Relaxed structures from a DFT study of Si3N4 (P63/m); β-Si3N4-type structure, in shear on (01-10) along [0001]

They can include metastable forms, forms that only their symmetry keeps from distorting, and reference structures, such as a clean host or a free molecule. Many lattices were held, and may come from another functional.

The crystal (Si3N4), relaxed in r2SCAN with its shear strain held at 1.4% and its other strains free:
{"group": "P-1", "cell": {"a": 2.904, "b": 7.604, "c": 7.604, "alpha": 60.0, "beta": 89.31, "gamma": 90.0}, "sites": [["N", "2i", 0.2446, 0.0312, 0.299], ["N", "2i", 0.25, 0.6667, 0.6667], ["N", "2i", 0.2519, 0.2991, 0.6697], ["N", "2i", 0.2535, 0.6696, 0.0313], ["Si", "2i", 0.2459, 0.7694, 0.4061], ["Si", "2i", 0.2504, 0.4061, 0.8246], ["Si", "2i", 0.2537, 0.8246, 0.7694]]}

The crystal (Si3N4), relaxed in r2SCAN with its shear strain held at 3.5% and its other strains free:
{"group": "P-1", "cell": {"a": 2.903, "b": 7.605, "c": 7.606, "alpha": 60.02, "beta": 88.26, "gamma": 90.0}, "sites": [["N", "2i", 0.2365, 0.031, 0.2988], ["N", "2i", 0.25, 0.667, 0.6666], ["N", "2i", 0.2549, 0.2993, 0.6696], ["N", "2i", 0.2586, 0.6695, 0.0312], ["Si", "2i", 0.2397, 0.7693, 0.4062], ["Si", "2i", 0.251, 0.4064, 0.8244], ["Si", "2i", 0.2593, 0.8247, 0.7695]]}

The crystal (Si3N4), relaxed in r2SCAN with its shear strain held at 7% and its other strains free:
{"group": "P-1", "cell": {"a": 2.898, "b": 7.609, "c": 7.614, "alpha": 60.09, "beta": 86.53, "gamma": 89.99}, "sites": [["N", "2i", 0.2226, 0.0304, 0.2983], ["N", "2i", 0.2504, 0.6679, 0.6664], ["N", "2i", 0.2599, 0.3, 0.6696], ["N", "2i", 0.2674, 0.6687, 0.0312], ["Si", "2i", 0.2294, 0.7689, 0.4065], ["Si", "2i", 0.2519, 0.4073, 0.8241], ["Si", "2i", 0.2688, 0.8249, 0.7699]]}

The crystal (Si3N4), relaxed in r2SCAN with its shear strain held at 10.5% and its other strains free:
{"group": "P-1", "cell": {"a": 2.891, "b": 7.617, "c": 7.626, "alpha": 60.18, "beta": 84.79, "gamma": 89.99}, "sites": [["N", "2i", 0.2082, 0.0293, 0.2978], ["N", "2i", 0.2514, 0.6693, 0.666], ["N", "2i", 0.265, 0.3011, 0.6695], ["N", "2i", 0.2764, 0.6678, 0.0309], ["Si", "2i", 0.2188, 0.7684, 0.407], ["Si", "2i", 0.2529, 0.4086, 0.8236], ["Si", "2i", 0.2788, 0.8253, 0.7703]]}

The crystal (Si3N4), relaxed in r2SCAN with its shear strain held at 14% and its other strains free:
{"group": "P-1", "cell": {"a": 2.881, "b": 7.629, "c": 7.644, "alpha": 60.27, "beta": 83.06, "gamma": 89.98}, "sites": [["N", "2i", 0.1931, 0.0279, 0.2976], ["N", "2i", 0.2534, 0.6709, 0.6655], ["N", "2i", 0.2706, 0.3021, 0.6698], ["N", "2i", 0.2857, 0.6667, 0.0303], ["Si", "2i", 0.2078, 0.7679, 0.4076], ["Si", "2i", 0.2539, 0.4101, 0.8232], ["Si", "2i", 0.2893, 0.8259, 0.7705]]}

The crystal (Si3N4), relaxed in r2SCAN with its shear strain held at 17.5% and its other strains free:
{"group": "P-1", "cell": {"a": 2.869, "b": 7.644, "c": 7.671, "alpha": 60.33, "beta": 81.35, "gamma": 89.98}, "sites": [["N", "2i", 0.1769, 0.0262, 0.2979], ["N", "2i", 0.2568, 0.6726, 0.6648], ["N", "2i", 0.2766, 0.3029, 0.6706], ["N", "2i", 0.2954, 0.6657, 0.0294], ["Si", "2i", 0.1961, 0.7672, 0.4084], ["Si", "2i", 0.255, 0.4116, 0.8229], ["Si", "2i", 0.3005, 0.8265, 0.7704]]}

The crystal (Si3N4), relaxed in r2SCAN with its shear strain held at 21% and its other strains free:
{"group": "P-1", "cell": {"a": 2.854, "b": 7.661, "c": 7.708, "alpha": 60.34, "beta": 79.65, "gamma": 89.98}, "sites": [["N", "2i", 0.1589, 0.0243, 0.2992], ["N", "2i", 0.2637, 0.6742, 0.6638], ["N", "2i", 0.2842, 0.3032, 0.6719], ["N", "2i", 0.3048, 0.6649, 0.0279], ["Si", "2i", 0.1821, 0.7664, 0.4096], ["Si", "2i", 0.257, 0.4126, 0.8229], ["Si", "2i", 0.313, 0.827, 0.7697]]}

The crystal (Si3N4), relaxed in r2SCAN with its shear strain held at 24.94% and its other strains free:
{"group": "P-1", "cell": {"a": 2.832, "b": 7.644, "c": 7.682, "alpha": 119.65, "beta": 90.05, "gamma": 98.93}, "sites": [["N", "2i", 0.0152, 0.3238, 0.0226], ["N", "2i", 0.0417, 0.3411, 0.664], ["N", "2i", 0.3323, 0.0267, 0.6899], ["N", "2i", 0.4323, 0.3021, 0.3252], ["Si", "2i", 0.0937, 0.8227, 0.2351], ["Si", "2i", 0.1016, 0.7682, 0.5957], ["Si", "2i", 0.4396, 0.5867, 0.8223]]}

The crystal (Si3N4), relaxed in r2SCAN with its shear strain held at 23.09% and its other strains free:
{"group": "P-1", "cell": {"a": 2.844, "b": 7.672, "c": 7.701, "alpha": 60.13, "beta": 80.1, "gamma": 89.99}, "sites": [["N", "2i", 0.0353, 0.3029, 0.6733], ["N", "2i", 0.0639, 0.6754, 0.6624], ["N", "2i", 0.3355, 0.3356, 0.9728], ["N", "2i", 0.4465, 0.9766, 0.6996], ["Si", "2i", 0.0833, 0.587, 0.1773], ["Si", "2i", 0.0911, 0.1726, 0.2308], ["Si", "2i", 0.4187, 0.7657, 0.4109]]}

The crystal (Si3N4), relaxed in r2SCAN with its shear strain held at 24.5% and its other strains free:
{"group": "P-1", "cell": {"a": 2.835, "b": 7.664, "c": 7.68, "alpha": 119.78, "beta": 90.03, "gamma": 99.16}, "sites": [["N", "2i", 0.0237, 0.3249, 0.0228], ["N", "2i", 0.0518, 0.3396, 0.663], ["N", "2i", 0.3349, 0.0266, 0.6903], ["N", "2i", 0.4372, 0.3016, 0.3245], ["Si", "2i", 0.089, 0.8228, 0.2356], ["Si", "2i", 0.0978, 0.7684, 0.596], ["Si", "2i", 0.4311, 0.5878, 0.8229]]}

The crystal (Si3N4), relaxed in r2SCAN with its shear strain held at 23.85% and its other strains free:
{"group": "P-1", "cell": {"a": 2.839, "b": 7.678, "c": 7.681, "alpha": 119.83, "beta": 99.5, "gamma": 90.03}, "sites": [["N", "2i", 0.0295, 0.0232, 0.3258], ["N", "2i", 0.0582, 0.6626, 0.3386], ["N", "2i", 0.3355, 0.6907, 0.0268], ["N", "2i", 0.4418, 0.3241, 0.301], ["Si", "2i", 0.086, 0.2357, 0.8228], ["Si", "2i", 0.0943, 0.5963, 0.7687], ["Si", "2i", 0.4249, 0.8233, 0.5885]]}

The crystal (Si3N4), relaxed in PBEsol with its shear strain held at 1.4% and its other strains free:
{"group": "P-1", "cell": {"a": 2.911, "b": 7.629, "c": 7.629, "alpha": 120.0, "beta": 90.69, "gamma": 90.0}, "sites": [["N", "2i", 0.2444, 0.0295, 0.6996], ["N", "2i", 0.25, 0.6667, 0.3334], ["N", "2i", 0.2522, 0.3005, 0.33], ["N", "2i", 0.2534, 0.6699, 0.9704], ["Si", "2i", 0.2457, 0.7675, 0.5936], ["Si", "2i", 0.2505, 0.4064, 0.1739], ["Si", "2i", 0.2539, 0.8261, 0.2324]]}

The crystal (Si3N4), relaxed in PBEsol with its shear strain held at 3.5% and its other strains free:
{"group": "P-1", "cell": {"a": 2.91, "b": 7.63, "c": 7.631, "alpha": 60.02, "beta": 88.26, "gamma": 90.0}, "sites": [["N", "2i", 0.2361, 0.0294, 0.3002], ["N", "2i", 0.2501, 0.667, 0.6666], ["N", "2i", 0.2552, 0.3007, 0.6699], ["N", "2i", 0.2587, 0.6697, 0.0296], ["Si", "2i", 0.2393, 0.7674, 0.4065], ["Si", "2i", 0.2511, 0.4067, 0.8259], ["Si", "2i", 0.2595, 0.8262, 0.7677]]}

The crystal (Si3N4), relaxed in PBEsol with its shear strain held at 7% and its other strains free:
{"group": "P-1", "cell": {"a": 2.905, "b": 7.634, "c": 7.638, "alpha": 60.1, "beta": 86.53, "gamma": 89.99}, "sites": [["N", "2i", 0.2218, 0.0287, 0.2995], ["N", "2i", 0.2505, 0.668, 0.6663], ["N", "2i", 0.2604, 0.3015, 0.6698], ["N", "2i", 0.2676, 0.6689, 0.0296], ["Si", "2i", 0.2285, 0.7671, 0.4068], ["Si", "2i", 0.2523, 0.4078, 0.8255], ["Si", "2i", 0.2694, 0.8264, 0.7682]]}

The crystal (Si3N4), relaxed in PBEsol with its shear strain held at 10.5% and its other strains free:
{"group": "P-1", "cell": {"a": 2.898, "b": 7.642, "c": 7.65, "alpha": 60.19, "beta": 84.79, "gamma": 89.99}, "sites": [["N", "2i", 0.2069, 0.0277, 0.2988], ["N", "2i", 0.2517, 0.6695, 0.6659], ["N", "2i", 0.266, 0.3024, 0.6698], ["N", "2i", 0.2767, 0.6678, 0.0294], ["Si", "2i", 0.2174, 0.7667, 0.4074], ["Si", "2i", 0.2534, 0.4092, 0.8249], ["Si", "2i", 0.2798, 0.8268, 0.7687]]}

The crystal (Si3N4), relaxed in PBEsol with its shear strain held at 14% and its other strains free:
{"group": "P-1", "cell": {"a": 2.888, "b": 7.654, "c": 7.667, "alpha": 60.27, "beta": 83.06, "gamma": 89.98}, "sites": [["N", "2i", 0.1911, 0.0263, 0.2985], ["N", "2i", 0.2541, 0.6712, 0.6653], ["N", "2i", 0.272, 0.3034, 0.6702], ["N", "2i", 0.2861, 0.6666, 0.0288], ["Si", "2i", 0.2056, 0.7661, 0.408], ["Si", "2i", 0.2547, 0.4108, 0.8244], ["Si", "2i", 0.2908, 0.8272, 0.769]]}

The crystal (Si3N4), relaxed in PBEsol with its shear strain held at 17.5% and its other strains free:
{"group": "P-1", "cell": {"a": 2.874, "b": 7.669, "c": 7.694, "alpha": 60.32, "beta": 81.35, "gamma": 89.99}, "sites": [["N", "2i", 0.1739, 0.0248, 0.2988], ["N", "2i", 0.2585, 0.673, 0.6644], ["N", "2i", 0.2787, 0.304, 0.671], ["N", "2i", 0.2955, 0.6654, 0.0279], ["Si", "2i", 0.1927, 0.7655, 0.409], ["Si", "2i", 0.2564, 0.4123, 0.824], ["Si", "2i", 0.3029, 0.8277, 0.7689]]}

The crystal (Si3N4), relaxed in PBEsol with its shear strain held at 21% and its other strains free:
{"group": "P-1", "cell": {"a": 2.859, "b": 7.686, "c": 7.73, "alpha": 119.7, "beta": 100.33, "gamma": 90.02}, "sites": [["N", "2i", 0.1545, 0.023, 0.6998], ["N", "2i", 0.2684, 0.6748, 0.3371], ["N", "2i", 0.2881, 0.304, 0.3273], ["N", "2i", 0.3039, 0.6644, 0.9734], ["Si", "2i", 0.1765, 0.7645, 0.5895], ["Si", "2i", 0.2598, 0.4133, 0.1762], ["Si", "2i", 0.3165, 0.8283, 0.2318]]}

The crystal (Si3N4), relaxed in PBEsol with its shear strain held at 23.63% and its other strains free:
{"group": "P-1", "cell": {"a": 2.845, "b": 7.688, "c": 7.702, "alpha": 119.7, "beta": 90.07, "gamma": 99.57}, "sites": [["N", "2i", 0.0206, 0.3245, 0.0218], ["N", "2i", 0.0484, 0.3407, 0.6636], ["N", "2i", 0.3308, 0.0259, 0.689], ["N", "2i", 0.4375, 0.3019, 0.3241], ["Si", "2i", 0.0923, 0.8235, 0.2369], ["Si", "2i", 0.0972, 0.7673, 0.5958], ["Si", "2i", 0.4336, 0.587, 0.8238]]}

The crystal (Si3N4), relaxed in PBEsol with its shear strain held at 22.75% and its other strains free:
{"group": "P-1", "cell": {"a": 2.85, "b": 7.697, "c": 7.714, "alpha": 119.77, "beta": 100.04, "gamma": 90.04}, "sites": [["N", "2i", 0.0287, 0.0222, 0.3256], ["N", "2i", 0.0576, 0.6629, 0.3391], ["N", "2i", 0.3316, 0.6897, 0.0261], ["N", "2i", 0.4438, 0.3236, 0.3013], ["Si", "2i", 0.0883, 0.2372, 0.8237], ["Si", "2i", 0.0926, 0.5962, 0.7676], ["Si", "2i", 0.425, 0.8244, 0.5881]]}

The crystal (Si3N4), relaxed in RPBE with its shear strain held at 1.4% and its other strains free:
{"group": "P-1", "cell": {"a": 2.938, "b": 7.697, "c": 7.697, "alpha": 60.0, "beta": 89.3, "gamma": 89.99}, "sites": [["N", "2i", 0.2446, 0.0314, 0.2985], ["N", "2i", 0.25, 0.6667, 0.6667], ["N", "2i", 0.2521, 0.2986, 0.6701], ["N", "2i", 0.2533, 0.67, 0.0314], ["Si", "2i", 0.2458, 0.7695, 0.406], ["Si", "2i", 0.2505, 0.4061, 0.8244], ["Si", "2i", 0.2537, 0.8244, 0.7696]]}

The crystal (Si3N4), relaxed in RPBE with its shear strain held at 3.5% and its other strains free:
{"group": "P-1", "cell": {"a": 2.937, "b": 7.698, "c": 7.699, "alpha": 60.02, "beta": 88.26, "gamma": 90.0}, "sites": [["N", "2i", 0.2365, 0.0312, 0.2983], ["N", "2i", 0.25, 0.667, 0.6666], ["N", "2i", 0.2549, 0.2987, 0.67], ["N", "2i", 0.2585, 0.6698, 0.0314], ["Si", "2i", 0.2398, 0.7694, 0.4061], ["Si", "2i", 0.251, 0.4063, 0.8243], ["Si", "2i", 0.2592, 0.8245, 0.7697]]}

The crystal (Si3N4), relaxed in RPBE with its shear strain held at 7% and its other strains free:
{"group": "P-1", "cell": {"a": 2.932, "b": 7.702, "c": 7.708, "alpha": 60.09, "beta": 86.53, "gamma": 89.99}, "sites": [["N", "2i", 0.2228, 0.0306, 0.2978], ["N", "2i", 0.2504, 0.6679, 0.6664], ["N", "2i", 0.2599, 0.2995, 0.6699], ["N", "2i", 0.2672, 0.6691, 0.0313], ["Si", "2i", 0.2295, 0.7691, 0.4065], ["Si", "2i", 0.2519, 0.4072, 0.8239], ["Si", "2i", 0.2687, 0.8247, 0.7701]]}

The crystal (Si3N4), relaxed in RPBE with its shear strain held at 10.5% and its other strains free:
{"group": "P-1", "cell": {"a": 2.924, "b": 7.71, "c": 7.721, "alpha": 60.18, "beta": 84.79, "gamma": 89.99}, "sites": [["N", "2i", 0.2084, 0.0295, 0.2972], ["N", "2i", 0.2515, 0.6692, 0.6661], ["N", "2i", 0.2652, 0.3004, 0.6699], ["N", "2i", 0.2761, 0.6682, 0.0311], ["Si", "2i", 0.2188, 0.7687, 0.407], ["Si", "2i", 0.2529, 0.4085, 0.8235], ["Si", "2i", 0.2787, 0.8251, 0.7705]]}

The crystal (Si3N4), relaxed in RPBE with its shear strain held at 14% and its other strains free:
{"group": "P-1", "cell": {"a": 2.914, "b": 7.721, "c": 7.741, "alpha": 60.27, "beta": 83.07, "gamma": 89.98}, "sites": [["N", "2i", 0.1933, 0.0282, 0.2971], ["N", "2i", 0.2537, 0.6708, 0.6656], ["N", "2i", 0.271, 0.3014, 0.6703], ["N", "2i", 0.2852, 0.6672, 0.0305], ["Si", "2i", 0.2075, 0.7681, 0.4076], ["Si", "2i", 0.2541, 0.41, 0.823], ["Si", "2i", 0.2893, 0.8256, 0.7707]]}

The crystal (Si3N4), relaxed in RPBE with its shear strain held at 17.5% and its other strains free:
{"group": "P-1", "cell": {"a": 2.901, "b": 7.736, "c": 7.768, "alpha": 60.34, "beta": 81.36, "gamma": 89.98}, "sites": [["N", "2i", 0.177, 0.0265, 0.2973], ["N", "2i", 0.2572, 0.6725, 0.665], ["N", "2i", 0.2771, 0.3022, 0.6708], ["N", "2i", 0.2944, 0.666, 0.0296], ["Si", "2i", 0.1958, 0.7674, 0.4086], ["Si", "2i", 0.2555, 0.4114, 0.8226], ["Si", "2i", 0.3007, 0.8262, 0.7707]]}

The crystal (Si3N4), relaxed in RPBE with its shear strain held at 21% and its other strains free:
{"group": "P-1", "cell": {"a": 2.886, "b": 7.754, "c": 7.809, "alpha": 60.3, "beta": 79.67, "gamma": 89.99}, "sites": [["N", "2i", 0.1582, 0.0248, 0.2988], ["N", "2i", 0.2667, 0.6741, 0.6636], ["N", "2i", 0.2866, 0.3022, 0.6725], ["N", "2i", 0.3028, 0.6654, 0.0282], ["Si", "2i", 0.1795, 0.7665, 0.4099], ["Si", "2i", 0.2587, 0.4122, 0.8226], ["Si", "2i", 0.3138, 0.8267, 0.7698]]}

The crystal (Si3N4), relaxed in RPBE with its shear strain held at 24.5% and its other strains free:
{"group": "P-1", "cell": {"a": 2.865, "b": 7.738, "c": 7.772, "alpha": 119.51, "beta": 90.06, "gamma": 99.13}, "sites": [["N", "2i", 0.0108, 0.3233, 0.0233], ["N", "2i", 0.0368, 0.3416, 0.6644], ["N", "2i", 0.3288, 0.0276, 0.691], ["N", "2i", 0.4323, 0.3012, 0.3251], ["Si", "2i", 0.0961, 0.8222, 0.2342], ["Si", "2i", 0.1018, 0.7687, 0.5958], ["Si", "2i", 0.4428, 0.5862, 0.8217]]}

The crystal (Si3N4), relaxed in RPBE with its shear strain held at 22.47% and its other strains free:
{"group": "P-1", "cell": {"a": 2.878, "b": 7.763, "c": 7.804, "alpha": 119.79, "beta": 100.17, "gamma": 90.02}, "sites": [["N", "2i", 0.0348, 0.0243, 0.3265], ["N", "2i", 0.0639, 0.6622, 0.3374], ["N", "2i", 0.3329, 0.6926, 0.0277], ["N", "2i", 0.4489, 0.3235, 0.2996], ["Si", "2i", 0.0838, 0.2352, 0.8225], ["Si", "2i", 0.0893, 0.5966, 0.7695], ["Si", "2i", 0.4178, 0.8232, 0.5892]]}

The crystal (Si3N4), relaxed in RPBE with its shear strain held at 23.99% and its other strains free:
{"group": "P-1", "cell": {"a": 2.869, "b": 7.764, "c": 7.771, "alpha": 119.7, "beta": 90.05, "gamma": 99.39}, "sites": [["N", "2i", 0.022, 0.3247, 0.0235], ["N", "2i", 0.05, 0.3396, 0.6632], ["N", "2i", 0.3321, 0.0273, 0.6914], ["N", "2i", 0.4385, 0.3006, 0.3242], ["Si", "2i", 0.0901, 0.8224, 0.2349], ["Si", "2i", 0.0969, 0.7689, 0.5961], ["Si", "2i", 0.4316, 0.5876, 0.8225]]}

The crystal (Si3N4), relaxed in RPBE with its shear strain held at 23.49% and its other strains free:
{"group": "P-1", "cell": {"a": 2.872, "b": 7.768, "c": 7.777, "alpha": 119.73, "beta": 99.65, "gamma": 90.03}, "sites": [["N", "2i", 0.0265, 0.0238, 0.3253], ["N", "2i", 0.0551, 0.6629, 0.3389], ["N", "2i", 0.3326, 0.6918, 0.0274], ["N", "2i", 0.4421, 0.324, 0.3003], ["Si", "2i", 0.0878, 0.235, 0.8225], ["Si", "2i", 0.0943, 0.5962, 0.769], ["Si", "2i", 0.4267, 0.8228, 0.5882]]}
